Relaxed structures: P63/mmc NbSe2(0001) on Fd-3m ZrW2(111)

7 cells of NbSe2(0001) on 3 of ZrW2(111), with [1-540] along [1-21]; the film is strained by +1.6% and +1.6% in the plane and −1.0% along its normal. The learned potential PET-MAD placed the film on the substrate, for up to three pairs of terminations. DFT then relaxed up to 6 Å on each side of the interface, with the rest of the substrate held and the rest of the film rigid, and the same atoms of each slab alone.

The interface (14 Nb, 28 Se, 36 W and 18 Zr atoms), relaxed in r2SCAN+rVV10:
96
Lattice="0 9.3164 0 -8.0682 -4.6582 0 0 0 35.84" pbc="T T F"
W -5.377 -1.531 6.581
W -6.697 0.757 6.582
W -4.052 0.755 6.58
W -1.318 0.757 6.582
W -8.067 3.127 6.581
W -2.688 3.127 6.581
W -6.742 5.413 6.58
W -4.008 5.415 6.582
W -1.363 5.413 6.58
Zr -8.066 -1.556 8.047
Zr -5.376 3.102 8.047
Zr -2.687 7.76 8.047
W -8.065 1.551 8.683
W -2.686 1.551 8.683
W -5.375 6.209 8.683
Zr -5.377 -0.003 9.207
Zr -8.066 4.655 9.207
Zr -2.688 4.655 9.207
W -6.721 -2.329 10.864
W -8.066 -0.004 10.863
W -2.687 -0.004 10.863
W -6.721 2.329 10.863
W -4.032 2.329 10.864
W -1.342 2.329 10.863
W -5.377 4.655 10.863
W -4.032 6.987 10.863
W -1.343 6.987 10.864
Zr -5.379 0 12.519
Zr 0 0 12.519
Zr -2.689 4.658 12.519
W -8.059 -1.555 13.064
W -2.696 -1.542 13.064
W -5.388 3.099 13.063
Zr -5.394 -3.094 13.617
Zr -2.691 1.54 13.619
Zr -8.056 1.557 13.616
W -4.05 3.883 15.208
W -1.339 3.876 15.212
W -2.695 6.226 15.208
W -6.72 -0.769 15.296
W -4.04 -0.763 15.301
W -1.33 -0.763 15.279
W -5.387 1.549 15.296
W -0.004 1.534 15.279
W -6.746 3.895 15.281
Zr -5.411 -3.066 16.806
Zr -2.703 1.515 16.816
Zr -8.033 1.561 16.811
W -2.693 4.661 17.276
W -5.38 0.009 17.569
W -0.009 0.008 17.671
Zr -0.125 3.053 17.82
Zr -5.385 3.246 17.813
Zr -2.576 7.702 17.816
Se -1.578 1.323 19.515
Se -6.139 5.362 19.513
Se -0.358 7.293 19.515
Se -2.69 4.652 19.78
Se -4.08 -1.285 19.872
Se -7.147 -0.483 19.879
Se -4.928 1.767 19.867
Nb -0.004 0.003 21.278
Nb -1.093 3.312 21.362
Nb -4.653 3.94 21.357
Nb -2.334 6.711 21.357
Nb -5.853 -2.051 21.508
Nb -3.373 0.618 21.504
Nb -6.918 1.428 21.516
Se -2.693 4.657 22.949
Se -1.439 1.333 22.994
Se -6.194 5.23 22.99
Se -0.444 7.404 22.989
Se -3.865 -1.373 23.088
Se -7.328 -0.629 23.095
Se -4.946 1.997 23.091
Se -7.697 -2.648 26.044
Se -1.934 -0.652 26.044
Se -5.392 0.013 26.044
Se -3.087 2.675 26.044
Se -6.545 3.341 26.044
Se -0.782 5.337 26.044
Se -4.24 6.003 26.044
Nb -5.776 -1.985 27.67
Nb -0.013 0.011 27.67
Nb -3.47 0.677 27.67
Nb -6.928 1.342 27.67
Nb -1.165 3.338 27.67
Nb -4.623 4.004 27.67
Nb -2.318 6.666 27.67
Se -7.699 -2.653 29.316
Se -1.936 -0.656 29.316
Se -5.394 0.009 29.316
Se -3.089 2.671 29.316
Se -6.547 3.337 29.316
Se -0.784 5.333 29.316
Se -4.241 5.998 29.316

The strained slab of P63/mmc NbSe2(0001) alone (14 Nb and 28 Se atoms), relaxed in r2SCAN+rVV10:
42
Lattice="0 9.3164 0 -8.0682 -4.6582 0 0 0 23.04" pbc="T T F"
Se -3.865 -1.331 6.735
Se -7.319 -0.662 6.732
Se -1.556 1.332 6.73
Se -5.013 1.995 6.734
Se -2.709 4.659 6.737
Se -6.166 5.324 6.731
Se -0.404 7.322 6.732
Nb -5.779 -1.998 8.392
Nb -0.01 0.005 8.391
Nb -3.461 0.667 8.392
Nb -6.927 1.336 8.392
Nb -1.157 3.327 8.391
Nb -4.625 3.993 8.391
Nb -2.311 6.66 8.392
Se -3.857 -1.327 10.027
Se -7.311 -0.658 10.03
Se -1.548 1.336 10.03
Se -5.006 1.998 10.028
Se -2.701 4.662 10.024
Se -6.159 5.327 10.03
Se -0.396 7.326 10.029
Se -7.7 -2.657 12.988
Se -1.937 -0.66 12.988
Se -5.395 0.005 12.988
Se -3.09 2.667 12.988
Se -6.548 3.332 12.988
Se -0.785 5.329 12.988
Se -4.242 5.994 12.988
Nb -5.778 -1.994 14.614
Nb -0.015 0.003 14.614
Nb -3.473 0.668 14.614
Nb -6.931 1.334 14.614
Nb -1.168 3.33 14.614
Nb -4.626 3.996 14.614
Nb -2.321 6.657 14.614
Se -7.702 -2.661 16.26
Se -1.939 -0.665 16.26
Se -5.397 0.001 16.26
Se -3.092 2.663 16.26
Se -6.549 3.328 16.26
Se -0.786 5.324 16.26
Se -4.244 5.99 16.26

The interface (14 Nb, 28 Se, 36 W and 18 Zr atoms), relaxed in r2SCAN+rVV10:
96
Lattice="0 9.3164 0 -8.0682 -4.6582 0 0 0 38.4" pbc="T T F"
Zr -8.057 1.557 7.661
Zr -2.679 1.557 7.661
Zr -5.368 6.216 7.661
W -5.369 0.001 8.158
W -8.059 4.66 8.158
W -2.68 4.66 8.158
Zr -8.055 -1.553 8.646
Zr -5.365 3.105 8.646
Zr -2.676 7.763 8.646
W -5.372 -1.559 10.237
W -6.721 0.78 10.237
W -4.025 0.778 10.233
W -1.343 0.78 10.237
W -8.062 3.099 10.237
W -2.683 3.099 10.237
W -6.714 5.436 10.233
W -4.032 5.438 10.237
W -1.335 5.436 10.233
Zr -8.066 -1.554 11.895
Zr -5.376 3.104 11.895
Zr -2.687 7.763 11.895
W -8.066 1.552 12.435
W -2.687 1.552 12.435
W -5.377 6.21 12.435
Zr -5.379 0 12.993
Zr 0 0 12.993
Zr -2.689 4.658 12.993
W -6.72 -2.33 14.631
W -2.697 0.003 14.648
W -1.354 2.336 14.626
W -5.377 4.656 14.643
W -0.001 4.67 14.63
W -1.343 6.992 14.639
W -4.04 -2.327 14.651
W -6.721 2.325 14.657
W -4.03 2.327 14.662
Zr -5.366 0.007 16.335
Zr -0.019 -0.009 16.252
Zr -2.7 4.674 16.309
W -0.002 3.117 16.785
W -2.704 -1.55 16.859
W -5.365 3.08 16.872
Zr -5.382 6.184 17.416
Zr -8.055 1.554 17.457
Zr -2.709 1.591 17.468
W -6.719 -0.807 18.935
W -0.012 1.503 18.933
W -6.744 3.884 18.882
W -1.413 3.91 18.885
W -4.064 -0.767 19.048
W -1.316 -0.745 18.962
W -2.705 6.254 19.018
W -4.032 3.938 19.079
W -5.37 1.514 19.246
Se -4.605 -2.472 21.124
Se -3.57 0.786 21.199
Se -5.835 3.446 21.229
Se -7.064 0.147 21.259
Se -2.343 3.955 21.281
Se -1.269 7.427 21.271
Se -0.104 1.405 21.408
Nb -6.556 -1.855 22.899
Nb -3.191 -1.222 22.944
Nb -5.463 1.408 22.911
Nb -4.258 4.781 22.861
Nb -0.874 5.452 22.937
Nb -2.061 2.035 22.997
Nb -7.78 4.054 22.984
Se -4.686 -2.583 24.517
Se -7.01 0.102 24.535
Se -5.795 3.441 24.505
Se -2.403 4.091 24.539
Se -3.602 0.743 24.587
Se -0.052 1.448 24.554
Se -1.257 7.416 24.576
Se -5.055 -0.568 27.546
Se -1.597 0.097 27.546
Se -7.36 2.093 27.546
Se -3.903 2.759 27.546
Se -0.445 3.424 27.546
Se -6.208 5.421 27.546
Se -2.75 6.086 27.546
Nb -6.59 -1.901 29.172
Nb -3.133 -1.236 29.172
Nb -5.438 1.426 29.172
Nb -1.98 2.091 29.172
Nb -7.743 4.088 29.172
Nb -4.285 4.753 29.172
Nb -0.827 5.419 29.172
Se -5.051 -0.569 30.819
Se -1.593 0.096 30.819
Se -7.356 2.093 30.819
Se -3.898 2.758 30.819
Se -0.44 3.424 30.819
Se -6.203 5.42 30.819
Se -2.745 6.086 30.819

The interface (14 Nb, 28 Se, 36 W and 18 Zr atoms), relaxed in r2SCAN+rVV10:
96
Lattice="0 9.3164 0 -8.0682 -4.6582 0 0 0 38.4" pbc="T T F"
W -8.063 -4.653 7.549
W -5.374 0.005 7.549
W -2.685 4.664 7.549
Zr -8.059 -1.551 8.03
Zr -5.369 3.108 8.03
Zr -2.68 7.766 8.03
W -5.372 -1.566 9.525
W -6.726 0.781 9.525
W -4.02 0.78 9.522
W -1.348 0.781 9.525
W -8.062 3.092 9.525
W -2.683 3.092 9.525
W -6.71 5.438 9.522
W -4.037 5.44 9.525
W -1.331 5.438 9.522
Zr -8.066 -1.555 11.179
Zr -5.376 3.104 11.179
Zr -2.687 7.762 11.179
W -8.065 1.552 11.737
W -2.686 1.552 11.737
W -5.376 6.21 11.737
Zr -5.377 -0.003 12.27
Zr -8.067 4.655 12.27
Zr -2.688 4.655 12.27
W -6.723 -2.329 13.931
W -4.034 -2.329 13.931
W -2.689 0 13.931
W -6.723 2.329 13.931
W -4.034 2.329 13.931
W -1.345 2.329 13.931
W -5.379 4.658 13.931
W 0 4.658 13.931
W -1.345 6.987 13.931
Zr -5.377 -0.01 15.582
Zr -0.01 0.002 15.568
Zr -2.685 4.665 15.567
W -2.695 -1.551 16.142
W -5.38 3.104 16.132
W 0 3.108 16.159
Zr -5.404 -3.104 16.667
Zr -8.067 1.541 16.652
Zr -2.685 1.567 16.661
W -6.8 3.848 18.239
W -4.043 -0.764 18.302
W -5.343 1.511 18.271
W -4.025 3.945 18.269
W -1.384 3.952 18.292
W -2.715 6.206 18.3
W -1.351 8.533 18.308
W -6.652 -0.764 18.379
W -0.027 1.489 18.354
Zr -5.602 -3.213 19.824
Zr -8.004 1.417 19.799
Zr -2.554 1.762 19.801
Se -5.434 3.164 20.484
Se -7.912 -3.463 21.335
Se -6.548 -0.259 21.387
Se -1.959 3.972 21.378
Se -0.987 7.354 21.737
Se -3.246 0.345 21.777
Se -4.097 6.62 21.777
Nb -6.282 -2.21 23.139
Nb -1.673 1.931 23.139
Nb -0.396 5.21 23.131
Nb -5.153 1.133 23.209
Nb -7.436 3.95 23.196
Nb -3.864 4.541 23.185
Nb -2.753 -1.441 23.491
Se -5.471 3.216 24.609
Se -7.853 -3.432 24.794
Se -6.616 -0.208 24.79
Se -1.965 3.922 24.778
Se -3.225 0.65 24.93
Se -4.367 6.442 24.92
Se -0.729 7.189 24.927
Se -4.677 -0.786 27.838
Se -1.219 -0.121 27.838
Se -6.982 1.876 27.838
Se -3.525 2.541 27.838
Se -0.067 3.207 27.838
Se -5.83 5.203 27.838
Se -2.372 5.869 27.838
Nb -6.212 -2.119 29.465
Nb -2.755 -1.454 29.465
Nb -5.06 1.208 29.465
Nb -1.602 1.874 29.465
Nb -7.365 3.87 29.465
Nb -3.907 4.536 29.465
Nb -0.449 5.201 29.465
Se -4.673 -0.787 31.111
Se -1.215 -0.121 31.111
Se -6.978 1.875 31.111
Se -3.52 2.541 31.111
Se -0.062 3.206 31.111
Se -5.825 5.202 31.111
Se -2.367 5.868 31.111
